Relaxed crystal structures

AgCu3I4 (I-42m), relaxed in r2SCAN:
{"group": "I-42m", "cell": {"a": 6.171, "c": 12.257}, "sites": [["Cu", "4d", 0, 0.5, 0.25], ["Cu", "2a", 0, 0, 0], ["Ag", "2b", 0, 0, 0.5], ["I", "8i", 0.2348, 0.2348, 0.1317]]}

AgCu2NbTe4 (P-42m), relaxed in r2SCAN:
{"group": "P-42m", "cell": {"a": 5.999, "c": 6.342}, "sites": [["Nb", "1a", 0, 0, 0], ["Ag", "1c", 0, 0, 0.5], ["Cu", "2e", 0.5, 0, 0], ["Te", "4n", 0.2608, 0.2608, 0.2345]]}

AgCu4I5 (I-4), relaxed in r2SCAN:
{"group": "I-4", "cell": {"a": 9.674, "c": 6.149}, "sites": [["Ag", "2a", 0, 0, 0], ["Cu", "8g", 0.1949, 0.4007, 0.9997], ["I", "2d", 0, 0.5, 0.75], ["I", "8g", 0.1075, 0.2112, 0.2695]]}

AgCu3I4 (R3m), relaxed in r2SCAN:
{"group": "R3m", "cell": {"a": 4.312, "c": 43.378}, "sites": [["Ag", "3a", 0, 0, 0], ["Cu", "3a", 0, 0, 0.2422], ["Cu", "3a", 0, 0, 0.4963], ["Cu", "3a", 0, 0, 0.7503], ["I", "3a", 0, 0, 0.0642], ["I", "3a", 0, 0, 0.3024], ["I", "3a", 0, 0, 0.5564], ["I", "3a", 0, 0, 0.8103]]}

AgCu3I4 (P-43m), relaxed in r2SCAN:
{"group": "P-43m", "cell": {"a": 6.161}, "sites": [["Ag", "1a", 0, 0, 0], ["Cu", "3c", 0, 0.5, 0.5], ["I", "4e", 0.2627, 0.2627, 0.2627]]}

AgCu3I4 (Pmn21), relaxed in r2SCAN:
{"group": "Pmn2_1", "cell": {"a": 8.679, "b": 7.513, "c": 7.158}, "sites": [["Ag", "2a", 0, 0.8356, 0], ["Cu", "2a", 0, 0.1746, 0.4945], ["Cu", "4b", 0.2507, 0.3353, -0.0079], ["I", "2a", 0, 0.8396, 0.3942], ["I", "2a", 0, 0.1891, 0.8585], ["I", "4b", 0.237, 0.3423, 0.3568]]}
